Relaxed structures from a DFT study of these cases:
- the etch step (*Si)SiF3 + H2O2(g) → *Si(OH) + SiF3(OH)(g) (H2O2 breaking the last Si-Si back bond; once the site has reacted with 2 HF) on Si(100)-(2×1), with one H on each dimer atom
- the etch step H2O2(g) → H2O (near the surface, with no covalent bond to it) + O (on its neighbour Si and the site's own Si), with the surface's Si-Si (the named bond) parted (the first reaction of H2O2 near the Si-Si back bond of (*Si)SiF3; once the site has reacted with 2 HF) on Si(100)-(2×1), with one H on each dimer atom

They can include metastable forms and reference structures, such as a clean host or a free molecule. Learned potentials proposed many of the starting structures, and made any amorphous part.

A slab (F3H25Si56), relaxed in r2SCAN+rVV10 with the first 32 atoms held:
84
Lattice="10.8715 0 0 0 10.8715 0 0 0 25" pbc="T T F"
H 0.806 0.806 6.005
H 6.239 0.804 6
H 1.912 1.912 6.005
H 7.35 1.914 6
H 3.524 3.524 6.005
H 8.957 3.522 6
H 4.63 4.63 6.005
H 10.068 4.632 6
H 0.804 6.239 6
H 6.242 6.242 6.005
H 7.348 7.348 6.005
H 1.914 7.35 6
H 3.522 8.957 6
H 8.959 8.959 6.005
H 4.632 10.068 6
H 10.066 10.066 6.005
Si 0 0 6.928
Si 5.436 0 6.928
Si 2.718 2.718 6.928
Si 8.154 2.718 6.928
Si 0 5.436 6.928
Si 5.436 5.436 6.928
Si 2.718 8.154 6.928
Si 8.154 8.154 6.928
Si 4.077 1.359 8.287
Si 9.513 1.359 8.287
Si 1.359 4.077 8.287
Si 6.795 4.077 8.287
Si 4.077 6.795 8.287
Si 9.513 6.795 8.287
Si 1.359 9.513 8.287
Si 6.795 9.513 8.287
Si 8.13 0.023 9.64
Si -0.001 2.734 9.649
Si 5.452 2.69 9.646
Si 8.174 5.414 9.622
Si 2.692 5.458 9.645
Si 0.025 8.123 9.641
Si 5.413 8.168 9.641
Si 2.729 0.007 9.664
Si 4.085 4.09 10.924
Si 6.814 6.792 10.91
Si 9.524 9.518 10.904
Si 1.397 1.422 11
Si 9.499 4.067 11.035
Si 6.783 1.348 11.08
Si 1.348 6.777 11.089
Si 4.057 9.498 11.061
Si 5.478 5.409 12.222
Si 8.155 8.166 12.222
Si 0.016 10.865 12.226
Si 8.17 2.713 12.444
Si 2.779 2.812 12.367
Si 10.803 5.428 12.454
Si 2.708 8.144 12.476
Si 5.408 10.845 12.458
Si 9.542 1.23 13.685
Si 6.767 4.129 13.714
Si 4.223 6.746 13.65
Si 9.416 6.882 13.722
Si 6.842 9.42 13.707
Si 1.271 9.57 13.729
Si 4.031 1.401 13.763
Si 1.275 3.993 13.78
H 3.549 5.679 14.442
Si 2.201 0.48 14.945
Si 0.431 2.111 14.93
Si 5.954 7.634 14.947
Si 10.334 8.673 14.947
Si 8.615 10.346 14.921
Si 7.656 5.933 14.953
Si 5.442 2.744 15.071
F 1.84 6.816 15.646
Si 1.55 5.253 15.722
H 6.36 1.867 15.856
H 4.65 3.557 16.03
H 2.549 0.113 16.349
H 0.064 2.47 16.329
H 8.039 5.561 16.344
H 5.542 8.023 16.327
H 8.248 10.748 16.31
F 0.109 5.21 16.394
H 10.658 8.333 16.358
F 2.554 4.672 16.796

A slab (F3H27O2Si56), relaxed in r2SCAN+rVV10 with the first 32 atoms held:
88
Lattice="10.8715 0 0 0 10.8715 0 0 0 25" pbc="T T F"
H 0.806 0.806 6.005
H 6.239 0.804 6
H 1.912 1.912 6.005
H 7.35 1.914 6
H 3.524 3.524 6.005
H 8.957 3.522 6
H 4.63 4.63 6.005
H 10.068 4.632 6
H 0.804 6.239 6
H 6.242 6.242 6.005
H 7.348 7.348 6.005
H 1.914 7.35 6
H 3.522 8.957 6
H 8.959 8.959 6.005
H 4.632 10.068 6
H 10.066 10.066 6.005
Si 0 0 6.928
Si 5.436 0 6.928
Si 2.718 2.718 6.928
Si 8.154 2.718 6.928
Si 0 5.436 6.928
Si 5.436 5.436 6.928
Si 2.718 8.154 6.928
Si 8.154 8.154 6.928
Si 4.077 1.359 8.287
Si 9.513 1.359 8.287
Si 1.359 4.077 8.287
Si 6.795 4.077 8.287
Si 4.077 6.795 8.287
Si 9.513 6.795 8.287
Si 1.359 9.513 8.287
Si 6.795 9.513 8.287
Si 8.13 0.025 9.64
Si 5.454 2.691 9.645
Si 10.868 2.735 9.648
Si 8.173 5.415 9.624
Si 2.693 5.458 9.645
Si 0.025 8.123 9.641
Si 5.415 8.164 9.642
Si 2.729 0.005 9.662
Si 4.088 4.093 10.923
Si 6.811 6.786 10.919
Si 9.523 9.519 10.903
Si 1.392 1.42 10.995
Si 9.498 4.067 11.036
Si 6.788 1.354 11.081
Si 1.347 6.776 11.087
Si 4.059 9.496 11.057
Si 5.485 5.394 12.239
Si 8.152 8.17 12.222
Si 0.015 10.864 12.227
Si 2.774 2.812 12.353
Si 5.406 10.851 12.449
Si 8.171 2.72 12.454
Si 10.797 5.433 12.454
Si 2.708 8.141 12.471
Si 4.226 6.749 13.647
Si 9.548 1.237 13.69
Si 4.027 1.407 13.744
Si 9.407 6.883 13.723
Si 6.838 9.43 13.704
Si 1.274 9.564 13.723
Si 1.273 3.99 13.769
Si 6.774 4.123 13.75
H 3.554 5.686 14.449
Si 2.216 0.47 14.932
Si 0.451 2.099 14.925
Si 5.951 7.647 14.945
Si 10.339 8.668 14.944
Si 8.623 10.343 14.913
Si 7.649 5.947 14.97
Si 5.489 2.666 15.075
H 6.398 1.652 15.679
Si 1.604 5.235 15.708
F 1.839 6.807 15.658
H 4.779 3.383 16.164
H 2.568 0.109 16.336
H 0.125 2.442 16.338
H 5.529 8.041 16.32
H 8.261 10.743 16.31
F 0.179 5.162 16.444
H 8.036 5.641 16.372
H 10.66 8.33 16.357
O 8.289 3.042 16.673
H 8.413 2.094 16.829
F 2.636 4.654 16.753
H 9.727 4.048 17.363
O 8.996 3.597 17.812

A slab (F3H27O2Si56), relaxed in r2SCAN+rVV10 with the first 32 atoms held:
88
Lattice="10.8715 0 0 0 10.8715 0 0 0 25" pbc="T T F"
H 0.806 0.806 6.005
H 6.239 0.804 6
H 1.912 1.912 6.005
H 7.35 1.914 6
H 3.524 3.524 6.005
H 8.957 3.522 6
H 4.63 4.63 6.005
H 10.068 4.632 6
H 0.804 6.239 6
H 6.242 6.242 6.005
H 7.348 7.348 6.005
H 1.914 7.35 6
H 3.522 8.957 6
H 8.959 8.959 6.005
H 4.632 10.068 6
H 10.066 10.066 6.005
Si 0 0 6.928
Si 5.436 0 6.928
Si 2.718 2.718 6.928
Si 8.154 2.718 6.928
Si 0 5.436 6.928
Si 5.436 5.436 6.928
Si 2.718 8.154 6.928
Si 8.154 8.154 6.928
Si 4.077 1.359 8.287
Si 9.513 1.359 8.287
Si 1.359 4.077 8.287
Si 6.795 4.077 8.287
Si 4.077 6.795 8.287
Si 9.513 6.795 8.287
Si 1.359 9.513 8.287
Si 6.795 9.513 8.287
Si 8.126 0.024 9.638
Si 0.002 2.735 9.649
Si 5.452 2.69 9.647
Si 8.175 5.414 9.622
Si 2.693 5.453 9.646
Si 0.025 8.122 9.642
Si 5.413 8.17 9.64
Si 2.729 0.008 9.663
Si 4.083 4.085 10.929
Si 6.814 6.793 10.907
Si 9.52 9.518 10.899
Si 1.399 1.424 11.002
Si 9.502 4.067 11.035
Si 6.783 1.348 11.083
Si 1.349 6.772 11.088
Si 4.059 9.503 11.06
Si 0.006 0 12.215
Si 5.479 5.411 12.217
Si 8.155 8.165 12.221
Si 8.174 2.715 12.442
Si 2.784 2.804 12.381
Si 10.805 5.425 12.46
Si 2.708 8.144 12.466
Si 5.407 10.847 12.466
Si 4.225 6.752 13.643
Si 9.544 1.235 13.688
Si 6.768 4.131 13.703
Si 9.415 6.884 13.723
Si 6.843 9.42 13.706
Si 1.261 9.568 13.7
Si 4.036 1.398 13.793
Si 1.275 3.982 13.791
H 3.548 5.681 14.43
Si 2.186 0.459 14.938
Si 5.956 7.633 14.947
Si 10.332 8.681 14.939
Si 8.613 10.351 14.92
Si 0.429 2.104 14.953
Si 7.656 5.929 14.95
Si 5.469 2.747 15.083
F 1.806 6.867 15.558
Si 1.569 5.299 15.692
H 6.413 1.895 15.857
H 4.705 3.611 16.02
H 8.039 5.554 16.34
H 5.537 8.022 16.325
H 2.498 10.842 16.313
H 8.245 10.75 16.309
H 0.058 2.461 16.35
F 0.16 5.225 16.421
H 10.664 8.35 16.351
F 2.631 4.819 16.774
H 3.918 0.632 17.304
H 3.296 3.029 17.442
O 4.199 1.416 17.8
O 2.964 2.178 17.761

A slab (F3H27O2Si56), relaxed in r2SCAN+rVV10 with the first 32 atoms held:
88
Lattice="10.8715 0 0 0 10.8715 0 0 0 25" pbc="T T F"
H 0.806 0.806 6.005
H 6.239 0.804 6
H 1.912 1.912 6.005
H 7.35 1.914 6
H 3.524 3.524 6.005
H 8.957 3.522 6
H 4.63 4.63 6.005
H 10.068 4.632 6
H 0.804 6.239 6
H 6.242 6.242 6.005
H 7.348 7.348 6.005
H 1.914 7.35 6
H 3.522 8.957 6
H 8.959 8.959 6.005
H 4.632 10.068 6
H 10.066 10.066 6.005
Si 0 0 6.928
Si 5.436 0 6.928
Si 2.718 2.718 6.928
Si 8.154 2.718 6.928
Si 0 5.436 6.928
Si 5.436 5.436 6.928
Si 2.718 8.154 6.928
Si 8.154 8.154 6.928
Si 4.077 1.359 8.287
Si 9.513 1.359 8.287
Si 1.359 4.077 8.287
Si 6.795 4.077 8.287
Si 4.077 6.795 8.287
Si 9.513 6.795 8.287
Si 1.359 9.513 8.287
Si 6.795 9.513 8.287
Si 2.722 0.026 9.637
Si 8.126 0.025 9.642
Si 5.449 2.692 9.648
Si 8.189 5.406 9.644
Si 2.688 5.456 9.648
Si 0.018 8.118 9.639
Si 5.424 8.155 9.635
Si 0.002 2.734 9.655
Si 4.059 4.068 10.929
Si 6.797 6.761 10.93
Si 9.508 9.502 10.902
Si 1.392 1.41 11
Si 4.082 9.549 10.991
Si 6.792 1.365 11.086
Si 9.544 4.075 11.077
Si 1.343 6.781 11.09
Si 5.432 5.381 12.247
Si 8.143 8.144 12.225
Si 10.866 10.86 12.214
Si 2.761 2.787 12.385
Si 2.707 8.239 12.358
Si 5.414 10.845 12.442
Si 8.172 2.736 12.458
Si 10.861 5.426 12.54
Si 4.157 6.848 13.532
Si 9.535 1.222 13.682
Si 9.381 6.849 13.738
Si 6.829 9.407 13.703
Si 1.272 9.567 13.694
Si 4.024 1.367 13.767
Si 6.733 4.114 13.755
Si 1.337 3.962 13.888
H 3.136 5.963 14.147
Si 5.869 7.639 14.924
Si 10.347 8.642 14.91
Si 8.625 10.318 14.917
Si 2.192 0.448 14.953
Si 0.417 2.076 14.955
Si 7.576 5.95 14.973
Si 5.662 2.46 15.051
H 6.72 1.417 15.204
Si 2.355 4.897 15.81
F 3.942 4.774 15.924
F 2.032 6.404 16.212
H 2.546 0.043 16.344
O 10.474 5.215 16.274
H 5.437 8.039 16.294
H 10.724 8.283 16.315
H 8.291 10.692 16.321
H 10.864 2.365 16.35
H 5.264 2.836 16.426
H 7.88 5.628 16.391
H 10.58 6.156 16.487
F 1.936 4.038 17.099
O 10.131 4.673 17.572
H 0.101 4.243 17.796

A slab (F3H27O2Si56), relaxed in r2SCAN+rVV10 with the first 32 atoms held:
88
Lattice="10.8715 0 0 0 10.8715 0 0 0 25" pbc="T T F"
H 0.806 0.806 6.005
H 6.239 0.804 6
H 1.912 1.912 6.005
H 7.35 1.914 6
H 3.524 3.524 6.005
H 8.957 3.522 6
H 4.63 4.63 6.005
H 10.068 4.632 6
H 0.804 6.239 6
H 6.242 6.242 6.005
H 7.348 7.348 6.005
H 1.914 7.35 6
H 3.522 8.957 6
H 8.959 8.959 6.005
H 4.632 10.068 6
H 10.066 10.066 6.005
Si 0 0 6.928
Si 5.436 0 6.928
Si 2.718 2.718 6.928
Si 8.154 2.718 6.928
Si 0 5.436 6.928
Si 5.436 5.436 6.928
Si 2.718 8.154 6.928
Si 8.154 8.154 6.928
Si 4.077 1.359 8.287
Si 9.513 1.359 8.287
Si 1.359 4.077 8.287
Si 6.795 4.077 8.287
Si 4.077 6.795 8.287
Si 9.513 6.795 8.287
Si 1.359 9.513 8.287
Si 6.795 9.513 8.287
Si 2.722 0.027 9.632
Si 8.126 0.023 9.642
Si 5.449 2.692 9.648
Si 2.687 5.456 9.647
Si 0.02 8.116 9.638
Si 5.427 8.154 9.636
Si 0 2.737 9.654
Si 8.185 5.408 9.65
Si 4.053 4.065 10.931
Si 6.787 6.757 10.947
Si 9.505 9.495 10.9
Si 1.388 1.406 10.991
Si 4.088 9.557 10.983
Si 6.793 1.365 11.082
Si 9.549 4.081 11.081
Si 1.35 6.784 11.091
Si 8.151 8.134 12.236
Si 10.862 10.859 12.202
Si 5.405 5.382 12.265
Si 2.714 8.254 12.347
Si 2.759 2.771 12.379
Si 5.42 10.843 12.443
Si 8.173 2.736 12.451
Si 0.006 5.425 12.547
Si 4.138 6.866 13.554
Si 9.536 1.222 13.671
Si 6.724 4.105 13.747
Si 6.844 9.411 13.706
Si 1.271 9.574 13.68
Si 4.024 1.361 13.766
Si 9.41 6.854 13.755
Si 1.35 3.946 13.889
H 3.066 6.078 14.21
Si 7.572 5.954 14.941
Si 5.87 7.655 14.929
Si 10.364 8.651 14.925
Si 8.638 10.324 14.917
Si 2.192 0.444 14.951
Si 0.412 2.065 14.954
Si 5.652 2.463 15.056
H 6.711 1.425 15.233
Si 2.406 4.766 15.839
F 3.999 4.862 15.883
H 2.543 0.03 16.339
H 10.852 2.352 16.346
H 5.466 8.034 16.312
H 10.767 8.335 16.325
H 8.296 10.72 16.313
H 5.233 2.86 16.419
H 9.523 4.799 16.374
H 7.893 5.611 16.362
F 1.904 6.191 16.352
O 10.408 4.757 16.772
F 2.145 3.737 17.014
H 0.159 6.417 17.379
O 10.309 5.861 17.708

A slab (H26OSi55), relaxed in r2SCAN+rVV10 with the first 32 atoms held:
82
Lattice="10.8715 0 0 0 10.8715 0 0 0 25" pbc="T T F"
H 0.806 0.806 6.005
H 6.239 0.804 6
H 1.912 1.912 6.005
H 7.35 1.914 6
H 3.524 3.524 6.005
H 8.957 3.522 6
H 4.63 4.63 6.005
H 10.068 4.632 6
H 0.804 6.239 6
H 6.242 6.242 6.005
H 7.348 7.348 6.005
H 1.914 7.35 6
H 3.522 8.957 6
H 8.959 8.959 6.005
H 4.632 10.068 6
H 10.066 10.066 6.005
Si 0 0 6.928
Si 5.436 0 6.928
Si 2.718 2.718 6.928
Si 8.154 2.718 6.928
Si 0 5.436 6.928
Si 5.436 5.436 6.928
Si 2.718 8.154 6.928
Si 8.154 8.154 6.928
Si 4.077 1.359 8.287
Si 9.513 1.359 8.287
Si 1.359 4.077 8.287
Si 6.795 4.077 8.287
Si 4.077 6.795 8.287
Si 9.513 6.795 8.287
Si 1.359 9.513 8.287
Si 6.795 9.513 8.287
Si 8.131 0.022 9.64
Si 5.451 2.697 9.646
Si 10.864 2.736 9.648
Si 8.167 5.416 9.634
Si 2.697 5.455 9.644
Si 0.032 8.116 9.639
Si 5.416 8.167 9.641
Si 2.727 0.009 9.654
Si 4.074 4.08 10.934
Si 6.789 6.778 10.93
Si 9.519 9.506 10.894
Si 1.385 1.411 10.986
Si 9.503 4.066 11.047
Si 4.071 9.52 11.045
Si 6.786 1.356 11.077
Si 1.361 6.778 11.088
Si 8.156 8.155 12.217
Si 0.008 10.857 12.212
Si 5.435 5.409 12.262
Si 2.736 2.812 12.356
Si 2.729 8.17 12.446
Si 8.163 2.712 12.458
Si 10.83 5.418 12.462
Si 5.422 10.855 12.46
Si 9.542 1.212 13.682
Si 4.011 1.4 13.742
Si 6.752 4.132 13.73
Si 4.221 6.817 13.676
Si 9.428 6.865 13.706
Si 6.877 9.439 13.704
Si 1.282 9.566 13.702
Si 1.236 3.959 13.819
H 3.445 5.962 14.595
Si 2.199 0.462 14.942
Si 0.419 2.075 14.935
Si 7.659 5.943 14.947
Si 5.986 7.674 14.936
Si 10.367 8.641 14.928
Si 8.65 10.329 14.931
Si 5.346 2.804 15.067
O 1.743 4.917 15.084
H 2.281 4.487 15.756
H 4.462 3.689 15.89
H 6.166 2.008 16.025
H 2.562 0.073 16.338
H 0.038 2.47 16.326
H 8.05 5.577 16.34
H 5.582 8.051 16.322
H 10.748 8.265 16.321
H 8.28 10.731 16.32

A slab (H26OSi55), relaxed in r2SCAN+rVV10 with the first 32 atoms held:
82
Lattice="10.8715 0 0 0 10.8715 0 0 0 25" pbc="T T F"
H 0.806 0.806 6.005
H 6.239 0.804 6
H 1.912 1.912 6.005
H 7.35 1.914 6
H 3.524 3.524 6.005
H 8.957 3.522 6
H 4.63 4.63 6.005
H 10.068 4.632 6
H 0.804 6.239 6
H 6.242 6.242 6.005
H 7.348 7.348 6.005
H 1.914 7.35 6
H 3.522 8.957 6
H 8.959 8.959 6.005
H 4.632 10.068 6
H 10.066 10.066 6.005
Si 0 0 6.928
Si 5.436 0 6.928
Si 2.718 2.718 6.928
Si 8.154 2.718 6.928
Si 0 5.436 6.928
Si 5.436 5.436 6.928
Si 2.718 8.154 6.928
Si 8.154 8.154 6.928
Si 4.077 1.359 8.287
Si 9.513 1.359 8.287
Si 1.359 4.077 8.287
Si 6.795 4.077 8.287
Si 4.077 6.795 8.287
Si 9.513 6.795 8.287
Si 1.359 9.513 8.287
Si 6.795 9.513 8.287
Si 8.129 0.024 9.639
Si 5.45 2.696 9.648
Si 10.867 2.732 9.647
Si 8.169 5.414 9.631
Si 2.697 5.454 9.644
Si 0.031 8.119 9.638
Si 5.415 8.167 9.641
Si 2.727 0.01 9.658
Si 4.068 4.075 10.935
Si 6.795 6.781 10.926
Si 9.522 9.509 10.893
Si 1.391 1.418 10.994
Si 9.502 4.064 11.041
Si 6.784 1.355 11.078
Si 1.354 6.772 11.085
Si 4.071 9.517 11.05
Si 5.448 5.397 12.248
Si 8.158 8.16 12.215
Si 0.01 10.859 12.212
Si 2.737 2.818 12.376
Si 2.715 8.168 12.448
Si 8.167 2.712 12.454
Si 10.829 5.41 12.456
Si 5.416 10.859 12.465
Si 4.252 6.83 13.647
Si 9.549 1.22 13.682
Si 6.757 4.127 13.732
Si 9.431 6.867 13.697
Si 6.882 9.448 13.699
Si 1.282 9.575 13.709
Si 4.016 1.408 13.756
Si 1.231 3.967 13.845
H 3.584 5.925 14.615
Si 7.667 5.942 14.94
Si 6.002 7.679 14.934
Si 10.365 8.641 14.924
Si 8.654 10.335 14.929
Si 2.201 0.471 14.95
Si 0.416 2.082 14.953
Si 5.38 2.783 15.083
H 2.203 5.601 15.102
O 1.709 4.778 15.208
H 6.253 1.946 15.957
H 4.534 3.64 15.959
H 2.561 0.072 16.343
H 0.018 2.454 16.341
H 8.057 5.581 16.335
H 5.569 8.05 16.313
H 10.745 8.257 16.315
H 8.285 10.73 16.32

A slab (H26OSi55), relaxed in r2SCAN+rVV10 with the first 32 atoms held:
82
Lattice="10.8715 0 0 0 10.8715 0 0 0 25" pbc="T T F"
H 0.806 0.806 6.006
H 6.239 0.804 6
H 1.912 1.912 6.006
H 7.35 1.914 6
H 3.524 3.524 6.006
H 8.957 3.522 6
H 4.63 4.63 6.006
H 10.068 4.632 6
H 0.804 6.239 6
H 6.242 6.242 6.006
H 7.348 7.348 6.006
H 1.914 7.35 6
H 3.522 8.957 6
H 8.959 8.959 6.006
H 4.632 10.068 6
H 10.066 10.066 6.006
Si 0 0 6.928
Si 5.436 0 6.928
Si 2.718 2.718 6.928
Si 8.154 2.718 6.928
Si 0 5.436 6.928
Si 5.436 5.436 6.928
Si 2.718 8.154 6.928
Si 8.154 8.154 6.928
Si 4.077 1.359 8.287
Si 9.513 1.359 8.287
Si 1.359 4.077 8.287
Si 6.795 4.077 8.287
Si 4.077 6.795 8.287
Si 9.513 6.795 8.287
Si 1.359 9.513 8.287
Si 6.795 9.513 8.287
Si 8.13 0.024 9.64
Si 5.451 2.696 9.647
Si 10.866 2.733 9.647
Si 8.168 5.416 9.633
Si 2.697 5.454 9.645
Si 0.032 8.118 9.639
Si 5.416 8.167 9.641
Si 2.728 0.01 9.657
Si 4.074 4.08 10.933
Si 6.791 6.78 10.93
Si 9.521 9.507 10.895
Si 1.388 1.415 10.99
Si 9.501 4.065 11.043
Si 4.069 9.517 11.048
Si 6.785 1.354 11.078
Si 1.36 6.777 11.087
Si 8.156 8.158 12.217
Si 0.01 10.857 12.213
Si 5.437 5.409 12.257
Si 2.738 2.817 12.365
Si 2.729 8.164 12.45
Si 8.164 2.712 12.456
Si 10.825 5.418 12.454
Si 5.42 10.854 12.462
Si 9.541 1.214 13.682
Si 4.013 1.402 13.744
Si 6.753 4.132 13.729
Si 4.22 6.805 13.678
Si 9.427 6.867 13.702
Si 6.874 9.438 13.704
Si 1.282 9.564 13.702
Si 1.226 3.966 13.82
H 3.457 5.933 14.594
Si 2.202 0.46 14.94
Si 0.423 2.074 14.936
Si 7.66 5.943 14.943
Si 5.984 7.67 14.935
Si 10.367 8.639 14.926
Si 8.65 10.327 14.93
Si 5.359 2.795 15.068
O 1.704 4.947 15.08
H 2.135 4.512 15.821
H 4.487 3.67 15.911
H 6.196 1.986 16.001
H 2.563 0.074 16.337
H 0.046 2.466 16.329
H 8.054 5.577 16.336
H 5.583 8.049 16.322
H 10.746 8.261 16.319
H 8.281 10.729 16.319

A slab (F3H27O2Si56), relaxed in r2SCAN+rVV10 with the first 32 atoms held:
88
Lattice="10.8715 0 0 0 10.8715 0 0 0 27.5" pbc="T T F"
H 0.806 0.806 6.005
H 6.239 0.804 6
H 1.912 1.912 6.005
H 7.35 1.914 6
H 3.524 3.524 6.005
H 8.957 3.522 6
H 4.63 4.63 6.005
H 10.068 4.632 6
H 0.804 6.239 6
H 6.242 6.242 6.005
H 7.348 7.348 6.005
H 1.914 7.35 6
H 3.522 8.957 6
H 8.959 8.959 6.005
H 4.632 10.068 6
H 10.066 10.066 6.005
Si 0 0 6.928
Si 5.436 0 6.928
Si 2.718 2.718 6.928
Si 8.154 2.718 6.928
Si 0 5.436 6.928
Si 5.436 5.436 6.928
Si 2.718 8.154 6.928
Si 8.154 8.154 6.928
Si 4.077 1.359 8.287
Si 9.513 1.359 8.287
Si 1.359 4.077 8.287
Si 6.795 4.077 8.287
Si 4.077 6.795 8.287
Si 9.513 6.795 8.287
Si 1.359 9.513 8.287
Si 6.795 9.513 8.287
Si 8.13 0.025 9.64
Si 5.454 2.691 9.645
Si 10.868 2.735 9.648
Si 8.173 5.415 9.624
Si 2.693 5.458 9.645
Si 0.025 8.123 9.641
Si 5.415 8.164 9.642
Si 2.729 0.005 9.662
Si 4.088 4.093 10.923
Si 6.811 6.786 10.919
Si 9.523 9.518 10.903
Si 1.392 1.42 10.995
Si 9.498 4.067 11.036
Si 6.788 1.354 11.081
Si 1.347 6.776 11.087
Si 4.059 9.496 11.057
Si 5.485 5.394 12.239
Si 8.152 8.17 12.222
Si 0.015 10.864 12.227
Si 2.774 2.812 12.353
Si 5.407 10.851 12.449
Si 8.171 2.721 12.454
Si 10.797 5.433 12.455
Si 2.708 8.141 12.471
Si 4.226 6.749 13.647
Si 9.548 1.237 13.69
Si 4.027 1.407 13.744
Si 6.774 4.124 13.75
Si 9.407 6.883 13.723
Si 6.838 9.43 13.704
Si 1.274 9.564 13.723
Si 1.273 3.99 13.769
H 3.553 5.686 14.449
Si 2.216 0.47 14.931
Si 0.452 2.099 14.925
Si 5.951 7.647 14.945
Si 10.339 8.668 14.944
Si 8.623 10.344 14.913
Si 7.649 5.946 14.97
Si 5.489 2.666 15.075
H 6.398 1.652 15.679
Si 1.604 5.236 15.707
F 1.838 6.808 15.657
H 4.778 3.383 16.164
H 2.568 0.108 16.335
H 0.125 2.441 16.339
H 5.529 8.04 16.32
H 8.262 10.743 16.31
F 0.181 5.162 16.445
H 8.037 5.639 16.371
H 10.659 8.332 16.358
O 8.288 3.037 16.676
H 8.415 2.09 16.834
F 2.637 4.658 16.753
H 9.726 4.048 17.36
O 8.997 3.597 17.813

A slab (F3H27O2Si56), relaxed in r2SCAN+rVV10 with the first 32 atoms held:
88
Lattice="10.8715 0 0 0 10.8715 0 0 0 27.5" pbc="T T F"
H 0.806 0.806 6.005
H 6.239 0.804 6
H 1.912 1.912 6.005
H 7.35 1.914 6
H 3.524 3.524 6.005
H 8.957 3.522 6
H 4.63 4.63 6.005
H 10.068 4.632 6
H 0.804 6.239 6
H 6.242 6.242 6.005
H 7.348 7.348 6.005
H 1.914 7.35 6
H 3.522 8.957 6
H 8.959 8.959 6.005
H 4.632 10.068 6
H 10.066 10.066 6.005
Si 0 0 6.928
Si 5.436 0 6.928
Si 2.718 2.718 6.928
Si 8.154 2.718 6.928
Si 0 5.436 6.928
Si 5.436 5.436 6.928
Si 2.718 8.154 6.928
Si 8.154 8.154 6.928
Si 4.077 1.359 8.287
Si 9.513 1.359 8.287
Si 1.359 4.077 8.287
Si 6.795 4.077 8.287
Si 4.077 6.795 8.287
Si 9.513 6.795 8.287
Si 1.359 9.513 8.287
Si 6.795 9.513 8.287
Si 8.13 0.026 9.639
Si 5.455 2.691 9.645
Si 8.172 5.413 9.624
Si 2.694 5.456 9.644
Si 0.025 8.124 9.64
Si 5.414 8.165 9.641
Si 2.727 0.007 9.664
Si 10.87 2.733 9.65
Si 4.089 4.091 10.923
Si 6.808 6.785 10.915
Si 9.526 9.523 10.901
Si 1.393 1.419 11.003
Si 9.496 4.064 11.037
Si 6.79 1.356 11.081
Si 1.347 6.775 11.084
Si 4.058 9.499 11.058
Si 5.479 5.399 12.239
Si 8.154 8.169 12.209
Si 0.008 10.869 12.236
Si 2.785 2.809 12.36
Si 5.412 10.851 12.446
Si 8.173 2.717 12.461
Si 10.801 5.427 12.451
Si 2.704 8.142 12.468
Si 4.213 6.748 13.649
Si 9.537 1.23 13.712
Si 6.772 4.127 13.744
Si 9.414 6.889 13.708
Si 6.846 9.429 13.689
Si 1.272 9.562 13.723
Si 4.043 1.404 13.754
Si 1.273 3.981 13.768
H 3.534 5.7 14.462
Si 2.223 0.464 14.928
Si 0.457 2.088 14.923
Si 7.645 5.966 14.942
Si 5.943 7.658 14.929
Si 10.331 8.671 14.941
Si 8.608 10.338 14.929
Si 5.462 2.714 15.088
Si 1.531 5.197 15.735
F 1.803 6.763 15.716
H 6.368 1.795 15.833
H 4.676 3.502 16.073
H 2.571 0.101 16.334
H 0.169 2.444 16.339
H 5.539 8.048 16.311
H 8.222 10.706 16.318
F 0.081 5.13 16.418
H 8.03 5.679 16.351
H 10.653 8.319 16.351
O 8.492 3.351 16.803
F 2.518 4.594 16.813
H 9.332 3.834 16.858
O 8.797 2.17 17.593
H 8.247 2.338 18.369

A slab (F3H27O2Si56), relaxed in r2SCAN+rVV10 with the first 32 atoms held:
88
Lattice="10.8715 0 0 0 10.8715 0 0 0 27.5" pbc="T T F"
H 0.806 0.806 6.005
H 6.239 0.804 6
H 1.912 1.912 6.005
H 7.35 1.914 6
H 3.524 3.524 6.005
H 8.957 3.522 6
H 4.63 4.63 6.005
H 10.068 4.632 6
H 0.804 6.239 6
H 6.242 6.242 6.005
H 7.348 7.348 6.005
H 1.914 7.35 6
H 3.522 8.957 6
H 8.959 8.959 6.005
H 4.632 10.068 6
H 10.066 10.066 6.005
Si 0 0 6.928
Si 5.436 0 6.928
Si 2.718 2.718 6.928
Si 8.154 2.718 6.928
Si 0 5.436 6.928
Si 5.436 5.436 6.928
Si 2.718 8.154 6.928
Si 8.154 8.154 6.928
Si 4.077 1.359 8.287
Si 9.513 1.359 8.287
Si 1.359 4.077 8.287
Si 6.795 4.077 8.287
Si 4.077 6.795 8.287
Si 9.513 6.795 8.287
Si 1.359 9.513 8.287
Si 6.795 9.513 8.287
Si 8.126 0.023 9.639
Si 5.448 2.691 9.647
Si 8.186 5.41 9.627
Si 2.691 5.455 9.647
Si 0.024 8.118 9.642
Si 5.414 8.168 9.638
Si 2.726 0.014 9.656
Si 0 2.737 9.65
Si 4.073 4.081 10.932
Si 6.817 6.788 10.903
Si 9.518 9.512 10.899
Si 1.393 1.422 10.999
Si 4.058 9.512 11.043
Si 6.78 1.35 11.08
Si 9.521 4.075 11.054
Si 1.349 6.773 11.094
Si 5.476 5.408 12.21
Si 8.151 8.16 12.222
Si 0.005 10.866 12.211
Si 8.171 2.718 12.435
Si 2.769 2.8 12.384
Si 2.699 8.173 12.446
Si 10.834 5.424 12.501
Si 5.401 10.844 12.458
Si 4.22 6.783 13.6
Si 9.541 1.236 13.668
Si 6.763 4.128 13.705
Si 9.413 6.884 13.729
Si 6.833 9.416 13.703
Si 1.257 9.576 13.711
Si 4.012 1.377 13.779
Si 1.303 3.968 13.854
H 3.476 5.71 14.32
Si 7.645 5.93 14.949
Si 5.938 7.629 14.946
Si 10.318 8.689 14.939
Si 8.603 10.359 14.906
Si 2.182 0.452 14.971
Si 0.412 2.086 14.959
Si 5.477 2.697 15.053
F 1.636 6.853 15.443
Si 1.832 5.297 15.724
H 6.421 1.808 15.79
H 4.748 3.5 16.069
H 2.531 0.011 16.348
H 10.821 2.411 16.334
H 8.029 5.554 16.341
H 5.514 8.015 16.322
H 8.237 10.764 16.294
H 10.635 8.374 16.358
F 3.15 5.241 16.612
F 0.669 4.996 16.784
O 2.503 2.67 17.274
H 3.261 3.203 17.552
H 1.034 3.484 18.125
O 1.635 2.785 18.427
